Relaxed crystal structures

Ac2HfO5 (Pnma), relaxed in r2SCAN:
{"group": "Pnma", "cell": {"a": 10.19, "b": 7.094, "c": 6.358}, "sites": [["Ac", "8d", 0.1701, 1.0036, 0.0419], ["Hf", "4c", 0.0033, 0.25, 0.5506], ["O", "8d", 0.4241, 0.0291, 0.159], ["O", "4c", 0.1787, 0.25, 0.3654], ["O", "4c", 0.5084, 0.25, 0.585], ["O", "4c", 0.3056, 0.25, 0.843]]}

Ac2HfO5 (Pnma), relaxed in r2SCAN:
{"group": "Pnma", "cell": {"a": 7.6, "b": 5.742, "c": 11.342}, "sites": [["Ac", "4c", 0.1575, 0.25, 0.4253], ["Ac", "4c", 0.5037, 0.25, 0.7263], ["Hf", "4c", 0.177, 0.25, 0.0669], ["O", "4a", 0, 0, 0], ["O", "8d", 0.3581, -0.0049, 0.1048], ["O", "4c", 0.051, 0.25, 0.2192], ["O", "4c", 0.2793, 0.25, 0.8821]]}

Ac2TiO5 (Pnma), relaxed in r2SCAN:
{"group": "Pnma", "cell": {"a": 11.404, "b": 4.058, "c": 11.57}, "sites": [["Ac", "4c", 0.0875, 0.25, 0.2107], ["Ac", "4c", 0.1371, 0.25, 0.5619], ["Ti", "4c", 0.2007, 0.25, 0.8673], ["O", "4c", 0.4908, 0.25, 0.1013], ["O", "4c", 0.2263, 0.25, 0.0272], ["O", "4c", 0.2906, 0.25, 0.7304], ["O", "4c", 0.5515, 0.25, 0.679], ["O", "4c", 0.2609, 0.25, 0.3707]]}

Y2ZrO5 (P-1), relaxed in r2SCAN:
{"group": "P-1", "cell": {"a": 6.476, "b": 7.472, "c": 9.753, "alpha": 112.05, "beta": 89.49, "gamma": 89.48}, "sites": [["Zr", "1a", 0, 0, 0], ["Zr", "1c", 0, 0.5, 0], ["Zr", "2i", 0.6403, 0.3455, 0.6832], ["Y", "2i", 0.1794, 0.0779, 0.6489], ["Y", "2i", 0.3105, 0.1598, 0.3109], ["Y", "2i", 0.5414, 0.2483, 0.0061], ["Y", "2i", 0.8443, 0.4392, 0.3337], ["O", "2i", 0.5112, 0.8849, 0.2386], ["O", "2i", 0.697, 0.9355, 0.9464], ["O", "2i", 0.8228, 0.1003, 0.5881], ["O", "2i", 0.9675, 0.1123, 0.2464], ["O", "2i", 0.3825, 0.2727, 0.5543], ["O", "2i", 0.5312, 0.3584, 0.2563], ["O", "2i", 0.6865, 0.483, 0.9127], ["O", "2i", 0.8222, 0.493, 0.5846], ["O", "2i", 0.9132, 0.6357, 0.2157], ["O", "2i", 0.1076, 0.7284, 0.9565]]}

Sc2ZrO5 (P-1), relaxed in r2SCAN:
{"group": "P-1", "cell": {"a": 6.128, "b": 7.905, "c": 8.678, "alpha": 112.22, "beta": 90.68, "gamma": 75.52}, "sites": [["Sc", "2i", 0.2119, 0.1015, 0.0466], ["Sc", "2i", 0.6567, 0.3708, 0.1035], ["Sc", "2i", 0.0397, 0.6201, 0.1963], ["Sc", "2i", 0.8758, 0.1574, 0.382], ["Zr", "2i", 0.4088, 0.8759, 0.2954], ["Zr", "2i", 0.3048, 0.3754, 0.4887], ["O", "2i", 0.636, 0.4045, 0.8661], ["O", "2i", 0.9922, 0.6521, 0.9619], ["O", "2i", 0.4924, 0.8537, 0.0505], ["O", "2i", 0.8645, 0.1096, 0.135], ["O", "2i", 0.7094, 0.6647, 0.2867], ["O", "2i", 0.0745, 0.8892, 0.3388], ["O", "2i", 0.5833, 0.1091, 0.4504], ["O", "2i", 0.9147, 0.4106, 0.5694], ["O", "2i", 0.4243, 0.606, 0.6514], ["O", "2i", 0.7804, 0.8447, 0.7003]]}

Sc2ZrO5 (P-1), relaxed in LDA:
{"group": "P-1", "cell": {"a": 6.036, "b": 7.797, "c": 8.569, "alpha": 112.27, "beta": 90.68, "gamma": 75.46}, "sites": [["Sc", "2i", 0.2127, 0.1004, 0.0466], ["Sc", "2i", 0.6586, 0.3705, 0.1035], ["Sc", "2i", 0.0395, 0.6197, 0.1956], ["Sc", "2i", 0.875, 0.1588, 0.383], ["Zr", "2i", 0.4078, 0.8763, 0.2952], ["Zr", "2i", 0.3034, 0.3752, 0.4901], ["O", "2i", 0.6357, 0.4041, 0.8665], ["O", "2i", 0.9916, 0.6525, 0.9629], ["O", "2i", 0.4922, 0.8537, 0.0493], ["O", "2i", 0.8652, 0.1115, 0.1349], ["O", "2i", 0.7088, 0.6624, 0.2843], ["O", "2i", 0.0724, 0.8891, 0.3407], ["O", "2i", 0.5812, 0.109, 0.45], ["O", "2i", 0.918, 0.4101, 0.5695], ["O", "2i", 0.4235, 0.6072, 0.6512], ["O", "2i", 0.7818, 0.8461, 0.7009]]}

Sc2ZrO5 (P-1), relaxed in LDA:
{"group": "P-1", "cell": {"a": 6.122, "b": 7.762, "c": 8.465, "alpha": 111.74, "beta": 91, "gamma": 74.83}, "sites": [["Sc", "2i", 0.2214, 0.1001, 0.0519], ["Zr", "2i", 0.6624, 0.3735, 0.1075], ["Sc", "2i", 0.0336, 0.6215, 0.2025], ["Zr", "2i", 0.8765, 0.1648, 0.3974], ["Sc", "2i", 0.4162, 0.8816, 0.3023], ["Sc", "2i", 0.3198, 0.3668, 0.4851], ["O", "2i", 0.6427, 0.4172, 0.8723], ["O", "2i", 0.9946, 0.6543, 0.9609], ["O", "2i", 0.4891, 0.8481, 0.0415], ["O", "2i", 0.8689, 0.1059, 0.1352], ["O", "2i", 0.7058, 0.655, 0.278], ["O", "2i", 0.0753, 0.8839, 0.3487], ["O", "2i", 0.5889, 0.1015, 0.4456], ["O", "2i", 0.9023, 0.418, 0.5745], ["O", "2i", 0.4091, 0.6142, 0.6494], ["O", "2i", 0.7856, 0.8468, 0.6958]]}

Sc2ZrO5 (P-1), relaxed in LDA:
{"group": "P-1", "cell": {"a": 6.08, "b": 7.014, "c": 9.133, "alpha": 112.07, "beta": 89.46, "gamma": 89.02}, "sites": [["Sc", "1a", 0, 0, 0], ["Sc", "1c", 0, 0.5, 0], ["Zr", "2i", 0.6614, 0.3569, 0.6918], ["Sc", "2i", 0.1796, 0.0874, 0.6516], ["Zr", "2i", 0.3027, 0.1547, 0.3185], ["Sc", "2i", 0.5449, 0.24, 0.0134], ["Sc", "2i", 0.8474, 0.4371, 0.3257], ["O", "2i", 0.522, 0.8881, 0.2316], ["O", "2i", 0.6906, 0.9296, 0.9318], ["O", "2i", 0.8091, 0.0688, 0.5793], ["O", "2i", 0.9683, 0.1164, 0.265], ["O", "2i", 0.3766, 0.278, 0.5603], ["O", "2i", 0.5371, 0.3434, 0.2663], ["O", "2i", 0.6731, 0.5043, 0.9249], ["O", "2i", 0.8279, 0.5211, 0.5854], ["O", "2i", 0.9675, 0.6464, 0.239], ["O", "2i", 0.1291, 0.7168, 0.936]]}

Y2ZrO5 (P-1), relaxed in r2SCAN:
{"group": "P-1", "cell": {"a": 6.423, "b": 8.351, "c": 9.092, "alpha": 112.59, "beta": 90.37, "gamma": 75.87}, "sites": [["Y", "2i", 0.2208, 0.1041, 0.0503], ["Y", "2i", 0.6553, 0.3763, 0.1072], ["Zr", "2i", 0.0299, 0.6312, 0.2036], ["Zr", "2i", 0.8672, 0.1667, 0.3747], ["Y", "2i", 0.4099, 0.8811, 0.2996], ["Y", "2i", 0.3132, 0.3697, 0.4862], ["O", "2i", 0.6529, 0.4094, 0.8622], ["O", "2i", 0.9866, 0.6414, 0.9635], ["O", "2i", 0.4832, 0.855, 0.047], ["O", "2i", 0.8715, 0.1132, 0.1365], ["O", "2i", 0.714, 0.657, 0.2759], ["O", "2i", 0.036, 0.8929, 0.3212], ["O", "2i", 0.6011, 0.1083, 0.4477], ["O", "2i", 0.9091, 0.3977, 0.5748], ["O", "2i", 0.3944, 0.6227, 0.6473], ["O", "2i", 0.7988, 0.8458, 0.6921]]}

Sc2ZrO5 (P-1), relaxed in r2SCAN:
{"group": "P-1", "cell": {"a": 6.212, "b": 7.871, "c": 8.579, "alpha": 111.72, "beta": 90.95, "gamma": 74.91}, "sites": [["Sc", "2i", 0.2209, 0.1008, 0.0517], ["Zr", "2i", 0.6606, 0.3745, 0.1078], ["Sc", "2i", 0.034, 0.6217, 0.2032], ["Zr", "2i", 0.8771, 0.1628, 0.3955], ["Sc", "2i", 0.4176, 0.8824, 0.3027], ["Sc", "2i", 0.3204, 0.3678, 0.4842], ["O", "2i", 0.643, 0.42, 0.8733], ["O", "2i", 0.996, 0.6543, 0.96], ["O", "2i", 0.4878, 0.8478, 0.0416], ["O", "2i", 0.868, 0.1044, 0.1359], ["O", "2i", 0.7064, 0.6561, 0.2785], ["O", "2i", 0.0751, 0.8849, 0.3467], ["O", "2i", 0.5912, 0.102, 0.4461], ["O", "2i", 0.9002, 0.4154, 0.573], ["O", "2i", 0.4099, 0.6133, 0.6509], ["O", "2i", 0.7844, 0.8451, 0.696]]}

Y2ZrO5 (P-1), relaxed in LDA:
{"group": "P-1", "cell": {"a": 6.345, "b": 8.195, "c": 8.891, "alpha": 112.84, "beta": 91.53, "gamma": 76.05}, "sites": [["Y", "2i", 0.2173, 0.1025, 0.0525], ["Y", "2i", 0.6558, 0.3718, 0.1064], ["Zr", "2i", 0.0349, 0.6233, 0.2029], ["Y", "2i", 0.8729, 0.1645, 0.3916], ["Zr", "2i", 0.4088, 0.8822, 0.3035], ["Y", "2i", 0.3132, 0.3691, 0.4885], ["O", "2i", 0.647, 0.3984, 0.8585], ["O", "2i", 0.9874, 0.6415, 0.9631], ["O", "2i", 0.4886, 0.8588, 0.0627], ["O", "2i", 0.8712, 0.1178, 0.1312], ["O", "2i", 0.708, 0.6771, 0.2737], ["O", "2i", 0.0799, 0.8776, 0.3439], ["O", "2i", 0.581, 0.0993, 0.4535], ["O", "2i", 0.9198, 0.4277, 0.5917], ["O", "2i", 0.4093, 0.6168, 0.649], ["O", "2i", 0.7794, 0.867, 0.6929]]}

Lu2TiO5 (P-1), relaxed in r2SCAN:
{"group": "P-1", "cell": {"a": 6.104, "b": 8.087, "c": 8.918, "alpha": 111.42, "beta": 88.3, "gamma": 76.67}, "sites": [["Lu", "2i", 0.2209, 0.1023, 0.048], ["Lu", "2i", 0.6621, 0.378, 0.1044], ["Ti", "2i", 0.0276, 0.6738, 0.2137], ["Ti", "2i", 0.8531, 0.1802, 0.3694], ["Lu", "2i", 0.4113, 0.8863, 0.3015], ["Lu", "2i", 0.2967, 0.3743, 0.489], ["O", "2i", 0.6582, 0.4091, 0.8502], ["O", "2i", 0.9858, 0.6726, 1.0049], ["O", "2i", 0.4782, 0.8498, 0.0463], ["O", "2i", 0.8669, 0.1144, 0.1413], ["O", "2i", 0.7325, 0.6559, 0.2725], ["O", "2i", 0.031, 0.9076, 0.3232], ["O", "2i", 0.607, 0.1116, 0.4469], ["O", "2i", 0.9086, 0.3782, 0.5574], ["O", "2i", 0.3937, 0.6204, 0.6495], ["O", "2i", 0.7966, 0.8419, 0.6974]]}
